Relaxed structures: Cu3VS3Te

In Cu3VS3Te, one Te atom in 4 was replaced by As or Bi. All runs used one cell of 32 atoms, in which the atoms and the lattice relaxed.

Cu3VS3Te (R3m), relaxed in r2SCAN (VASP):
{"group": "R3m", "cell": {"a": 7.942, "c": 9.151}, "sites": [["Cu", "9b", 0.009, 0.5045, 0.6661], ["S", "9b", 0.1829, 0.3657, 0.7533], ["Te", "3a", 0, 0, 0.4476], ["V", "3a", 0, 0, 0.1688]]}

As substituting for Te in Cu3VS3Te (R3m), 1 in 4, relaxed in r2SCAN (VASP):
{"group": "R3m", "cell": {"a": 15.783, "c": 9.173}, "sites": [["As", "3a", 0, 0, 0.4253], ["Cu", "9b", 0.0829, 0.1658, 0.3377], ["Cu", "9b", 0.1618, 0.0809, 0.9983], ["Cu", "18c", 0.0851, 0.4131, 0.333], ["S", "9b", 0.0761, 0.1522, 0.0874], ["S", "9b", 0.1831, 0.0916, 0.7533], ["S", "18c", 0.0149, 0.2558, 0.421], ["Te", "9b", 0.1668, 0.3336, 0.7805], ["V", "3a", 0, 0, 0.1701], ["V", "9b", 0.0009, 0.5005, 0.1691]]}

As substituting for Te in Cu3VS3Te (R3m), 1 in 4, relaxed in PBEsol (VASP):
{"group": "R3m", "cell": {"a": 15.609, "c": 9.037}, "sites": [["As", "3a", 0, 0, 0.4299], ["Cu", "9b", 0.083, 0.166, 0.3373], ["Cu", "9b", 0.1619, 0.081, 0.9987], ["Cu", "18c", 0.0849, 0.4131, 0.3334], ["S", "9b", 0.0769, 0.1537, 0.0857], ["S", "9b", 0.1817, 0.0909, 0.7518], ["S", "18c", 0.0133, 0.255, 0.4194], ["Te", "9b", 0.1668, 0.3335, 0.7848], ["V", "3a", 0, 0, 0.1696], ["V", "9b", 0.001, 0.5005, 0.1691]]}

Bi substituting for Te in Cu3VS3Te (R3m), 1 in 4, relaxed in r2SCAN (VASP):
{"group": "R3m", "cell": {"a": 15.89, "c": 9.165}, "sites": [["Bi", "3a", 0, 0, 0.4607], ["Cu", "9b", 0.0868, 0.1736, 0.3299], ["Cu", "9b", 0.1618, 0.0809, 0.9982], ["Cu", "18c", 0.0854, 0.4144, 0.3333], ["S", "9b", 0.0754, 0.1508, 0.0851], ["S", "9b", 0.1827, 0.0913, 0.7528], ["S", "18c", 0.0165, 0.258, 0.4205], ["Te", "9b", 0.1671, 0.3342, 0.7805], ["V", "3a", 0, 0, 0.1689], ["V", "9b", 0.167, 0.3339, 0.5023]]}

Bi substituting for Te in Cu3VS3Te (R3m), 1 in 4, relaxed in PBEsol (VASP):
{"group": "R3m", "cell": {"a": 15.71, "c": 9.025}, "sites": [["Bi", "3a", 0, 0, 0.4666], ["Cu", "9b", 0.0866, 0.1733, 0.3303], ["Cu", "9b", 0.1618, 0.0809, 0.9982], ["Cu", "18c", 0.0853, 0.4145, 0.3336], ["S", "9b", 0.0761, 0.1522, 0.0834], ["S", "9b", 0.1809, 0.0905, 0.7507], ["S", "18c", 0.0151, 0.2573, 0.4188], ["Te", "9b", 0.1672, 0.3344, 0.7847], ["V", "3a", 0, 0, 0.1688], ["V", "9b", 0.167, 0.3341, 0.5021]]}
